Relaxed structures: I4/mmm Li2CN2(100) on Pnma Sr2Sn(001)

3 cells of Li2CN2(100) on 2 of Sr2Sn(001), with [001] along [100]; the film is strained by −1.9% and −3.9% in the plane and +3.3% along its normal. The learned potential PET-MAD placed the film on the substrate, for up to three pairs of terminations. DFT then relaxed up to 6 Å on each side of the interface, with the rest of the substrate held and the rest of the film rigid, and the same atoms of each slab alone.

The interface (30 C, 60 Li, 60 N, 20 Sn and 40 Sr atoms), relaxed in r2SCAN+rVV10:
210
Lattice="0 8.3881 0 -10.7009 0 0 0 0 56" pbc="T T F"
Sr -6.688 3.938 6.877
Sr -1.338 3.938 6.877
Sn -9.364 2.15 7.618
Sn -4.013 2.15 7.618
Sr -9.37 7.216 7.591
Sr -4.02 7.216 7.591
Sr -6.691 1.193 9.291
Sr -1.341 1.193 9.291
Sn -6.693 6.256 9.508
Sn -1.342 6.256 9.508
Sr -9.364 4.05 10.363
Sr -4.014 4.05 10.363
Sr -9.363 8.209 11.729
Sr -4.013 8.209 11.729
Sn -6.688 2.107 12.476
Sn -1.338 2.107 12.476
Sr -6.688 5.503 12.81
Sr -1.338 5.503 12.81
Sr -9.363 2.885 14.296
Sr -4.013 2.885 14.296
Sn -9.363 6.281 14.631
Sn -4.013 6.281 14.631
Sr -6.688 0.179 15.378
Sr -1.338 0.179 15.378
Sr -6.688 4.373 16.768
Sr -1.338 4.373 16.768
Sn -9.363 2.087 17.515
Sn -4.013 2.087 17.515
Sr -9.363 7.079 17.849
Sr -4.013 7.079 17.849
Sr -6.688 1.309 19.335
Sr -1.338 1.309 19.335
Sn -6.688 6.301 19.67
Sn -1.338 6.301 19.67
Sr -9.363 4.015 20.417
Sr -4.013 4.015 20.417
Sr -9.363 8.209 21.807
Sr -4.013 8.209 21.807
Sn -6.688 2.107 22.554
Sn -1.338 2.107 22.554
Sr -6.688 5.503 22.888
Sr -1.338 5.503 22.888
Sr -9.363 2.885 24.374
Sr -4.013 2.885 24.374
Sn -9.363 6.281 24.708
Sn -4.013 6.281 24.708
Sr -6.688 0.179 25.456
Sr -1.338 0.179 25.456
Sr -6.646 4.345 26.834
Sr -1.383 4.345 26.834
Sn -9.365 2.024 27.507
Sn -4.016 2.103 27.667
Sr -9.365 7.202 27.939
Sr -4.015 7.091 27.964
Sr -6.664 1.21 29.509
Sr -1.366 1.21 29.505
Sn -6.687 6.183 29.796
Sn -1.344 6.185 29.797
Sr -9.366 4.273 29.86
Sr -4.015 4.288 30.596
Li -4.006 8.178 31.857
N -5.909 0.914 32.039
N -2.101 0.917 32.038
N -9.353 0.908 32.122
Li -7.667 8.046 32.058
Li -0.345 8.049 32.055
C -9.36 2.127 32.178
N -9.367 3.372 32.224
Li -7.391 4.421 32.273
Li -0.638 4.422 32.273
C -5.808 2.094 32.358
C -2.213 2.096 32.358
N -5.679 3.286 32.643
N -2.351 3.287 32.643
Li -4.015 3.36 33.633
Li -9.357 0.249 34.044
Li -5.829 0.154 33.969
Li -2.185 0.155 33.968
N -4.006 7.659 33.97
Li -9.365 4.197 34.086
C -4.01 6.442 34.118
C -0.387 6.427 34.15
N -7.607 7.648 34.116
N -0.406 7.649 34.113
N -7.651 5.201 34.185
N -0.378 5.202 34.185
C -7.634 6.426 34.151
Li -5.882 4.466 34.25
Li -2.147 4.466 34.251
N -4.014 5.229 34.29
Li -4.008 0.076 35.905
N -5.779 1.033 35.905
N -2.237 1.033 35.905
Li -7.579 0.105 35.952
Li -0.438 0.105 35.951
N -9.359 1.023 35.967
C -9.361 2.245 36.026
C -5.781 2.256 35.978
C -2.239 2.255 35.978
N -5.776 3.482 36.048
N -2.249 3.482 36.048
Li -7.613 4.398 36.04
Li -0.412 4.399 36.04
N -9.364 3.469 36.081
Li -4.013 4.441 36.107
Li -9.361 0.277 37.882
Li -5.794 0.277 37.882
Li -2.227 0.277 37.882
Li -9.361 4.373 37.882
Li -5.794 4.373 37.882
Li -2.227 4.373 37.882
N -7.578 5.291 37.883
N -4.011 5.291 37.883
N -0.444 5.291 37.883
C -7.578 6.518 37.882
C -4.011 6.518 37.882
C -0.444 6.518 37.882
N -7.578 7.745 37.883
N -4.011 7.745 37.883
N -0.444 7.745 37.883
Li -7.578 0.179 39.759
Li -4.011 0.179 39.759
Li -0.444 0.179 39.759
N -9.361 1.097 39.76
N -5.794 1.097 39.76
N -2.228 1.097 39.76
C -9.361 2.324 39.759
C -5.794 2.324 39.759
C -2.227 2.324 39.759
N -9.361 3.551 39.76
N -5.794 3.551 39.76
N -2.227 3.551 39.76
Li -7.578 4.471 39.759
Li -4.011 4.471 39.759
Li -0.444 4.471 39.759
Li -9.361 0.277 41.636
Li -5.794 0.277 41.636
Li -2.227 0.277 41.636
Li -9.361 4.373 41.636
Li -5.794 4.373 41.636
Li -2.227 4.373 41.636
N -7.578 5.291 41.636
N -4.011 5.291 41.636
N -0.444 5.291 41.636
C -7.578 6.518 41.636
C -4.011 6.518 41.636
C -0.444 6.518 41.636
N -7.578 7.745 41.636
N -4.011 7.745 41.636
N -0.444 7.745 41.636
Li -7.578 0.179 43.513
Li -4.011 0.179 43.513
Li -0.444 0.179 43.513
N -9.361 1.097 43.513
N -5.794 1.097 43.513
N -2.228 1.097 43.513
C -9.361 2.324 43.513
C -5.794 2.324 43.513
C -2.227 2.324 43.513
N -9.361 3.551 43.513
N -5.794 3.551 43.513
N -2.227 3.551 43.513
Li -7.578 4.471 43.513
Li -4.011 4.471 43.513
Li -0.444 4.471 43.513
Li -9.362 0.28 45.387
Li -5.795 0.28 45.387
Li -2.228 0.28 45.387
Li -9.357 4.368 45.386
Li -5.79 4.368 45.386
Li -2.223 4.368 45.386
N -7.574 5.293 45.379
N -4.008 5.293 45.379
N -0.441 5.293 45.379
C -7.577 6.516 45.38
C -4.01 6.516 45.38
C -0.443 6.516 45.38
N -7.579 7.738 45.377
N -4.012 7.738 45.377
N -0.445 7.738 45.377
Li -7.576 0.155 47.262
Li -4.009 0.155 47.262
Li -0.442 0.155 47.262
N -9.36 1.093 47.272
N -5.793 1.093 47.272
N -2.226 1.093 47.272
C -9.359 2.316 47.264
C -5.792 2.316 47.264
C -2.225 2.316 47.264
N -9.358 3.538 47.262
N -5.791 3.538 47.262
N -2.224 3.538 47.262
Li -7.575 4.48 47.257
Li -4.008 4.48 47.257
Li -0.441 4.48 47.257
Li -9.36 0.099 49.088
Li -5.793 0.099 49.088
Li -2.226 0.099 49.088
Li -9.356 4.534 49.077
Li -5.789 4.534 49.077
Li -2.222 4.534 49.077
N -7.571 5.278 49.129
N -4.005 5.278 49.129
N -0.438 5.278 49.129
C -7.574 6.505 49.142
C -4.007 6.505 49.142
C -0.44 6.505 49.142
N -7.575 7.731 49.129
N -4.008 7.731 49.129
N -0.441 7.731 49.129

The strained slab of I4/mmm Li2CN2(100) alone (30 C, 60 Li and 60 N atoms), relaxed in r2SCAN+rVV10:
150
Lattice="0 8.3881 0 -10.7009 0 0 0 0 30.24" pbc="T T F"
Li -7.581 0.341 6.726
Li -4.014 0.341 6.726
Li -0.447 0.341 6.726
N -9.365 1.114 6.682
N -5.798 1.114 6.682
N -2.231 1.114 6.682
C -9.362 2.341 6.67
C -5.795 2.341 6.67
C -2.228 2.341 6.67
N -9.361 3.567 6.69
N -5.794 3.568 6.69
N -2.227 3.568 6.69
Li -7.578 4.343 6.727
Li -4.011 4.343 6.727
Li -0.444 4.343 6.727
Li -9.365 0.315 8.55
Li -5.798 0.315 8.55
Li -2.231 0.315 8.55
Li -9.362 4.383 8.549
Li -5.795 4.382 8.549
Li -2.228 4.383 8.549
N -7.578 5.318 8.532
N -4.011 5.318 8.532
N -0.444 5.318 8.532
C -7.58 6.543 8.538
C -4.013 6.543 8.538
C -0.446 6.543 8.538
N -7.582 7.768 8.54
N -4.015 7.768 8.54
N -0.448 7.768 8.54
Li -7.581 0.2 10.425
Li -4.014 0.2 10.425
Li -0.447 0.2 10.425
N -9.365 1.131 10.427
N -5.798 1.131 10.427
N -2.231 1.132 10.427
C -9.364 2.357 10.43
C -5.797 2.356 10.43
C -2.23 2.357 10.43
N -9.364 3.582 10.434
N -5.797 3.582 10.434
N -2.23 3.582 10.434
Li -7.58 4.513 10.427
Li -4.013 4.513 10.427
Li -0.446 4.513 10.427
Li -9.365 0.313 12.305
Li -5.798 0.313 12.305
Li -2.231 0.313 12.305
Li -9.365 4.409 12.305
Li -5.798 4.409 12.305
Li -2.231 4.409 12.305
N -7.582 5.328 12.305
N -4.015 5.328 12.305
N -0.448 5.328 12.305
C -7.582 6.555 12.305
C -4.015 6.555 12.305
C -0.448 6.555 12.305
N -7.582 7.782 12.305
N -4.015 7.782 12.305
N -0.448 7.782 12.305
Li -7.582 0.215 14.181
Li -4.015 0.215 14.181
Li -0.448 0.215 14.181
N -9.365 1.133 14.182
N -5.798 1.133 14.182
N -2.232 1.133 14.182
C -9.365 2.361 14.182
C -5.798 2.361 14.182
C -2.231 2.361 14.182
N -9.365 3.587 14.182
N -5.798 3.587 14.182
N -2.231 3.587 14.182
Li -7.581 4.507 14.182
Li -4.014 4.507 14.182
Li -0.447 4.507 14.182
Li -9.365 0.313 16.058
Li -5.798 0.313 16.058
Li -2.231 0.313 16.058
Li -9.365 4.409 16.058
Li -5.798 4.409 16.058
Li -2.231 4.409 16.058
N -7.582 5.328 16.059
N -4.015 5.328 16.059
N -0.448 5.328 16.059
C -7.582 6.555 16.058
C -4.015 6.555 16.058
C -0.448 6.555 16.058
N -7.582 7.782 16.059
N -4.015 7.782 16.059
N -0.448 7.782 16.059
Li -7.582 0.215 17.935
Li -4.015 0.215 17.935
Li -0.448 0.215 17.935
N -9.365 1.133 17.936
N -5.798 1.133 17.936
N -2.232 1.133 17.936
C -9.365 2.361 17.936
C -5.798 2.361 17.936
C -2.231 2.361 17.936
N -9.365 3.587 17.936
N -5.798 3.587 17.936
N -2.231 3.587 17.936
Li -7.581 4.507 17.935
Li -4.014 4.507 17.935
Li -0.447 4.507 17.935
Li -9.366 0.316 19.809
Li -5.799 0.316 19.809
Li -2.232 0.316 19.809
Li -9.361 4.404 19.808
Li -5.794 4.404 19.808
Li -2.227 4.404 19.808
N -7.578 5.329 19.801
N -4.011 5.329 19.801
N -0.444 5.329 19.801
C -7.58 6.552 19.802
C -4.013 6.552 19.802
C -0.446 6.552 19.802
N -7.583 7.774 19.799
N -4.016 7.774 19.799
N -0.449 7.774 19.799
Li -7.58 0.191 21.684
Li -4.013 0.191 21.684
Li -0.446 0.191 21.684
N -9.364 1.129 21.694
N -5.797 1.129 21.694
N -2.23 1.129 21.694
C -9.363 2.352 21.686
C -5.796 2.352 21.686
C -2.229 2.352 21.686
N -9.362 3.574 21.685
N -5.795 3.574 21.685
N -2.228 3.574 21.685
Li -7.579 4.516 21.679
Li -4.012 4.516 21.679
Li -0.445 4.516 21.679
Li -9.364 0.135 23.51
Li -5.797 0.135 23.51
Li -2.23 0.135 23.51
Li -9.359 4.571 23.499
Li -5.793 4.571 23.499
Li -2.225 4.571 23.499
N -7.575 5.314 23.551
N -4.008 5.314 23.551
N -0.441 5.314 23.551
C -7.578 6.541 23.564
C -4.011 6.541 23.564
C -0.444 6.541 23.564
N -7.579 7.767 23.552
N -4.012 7.767 23.552
N -0.445 7.767 23.552
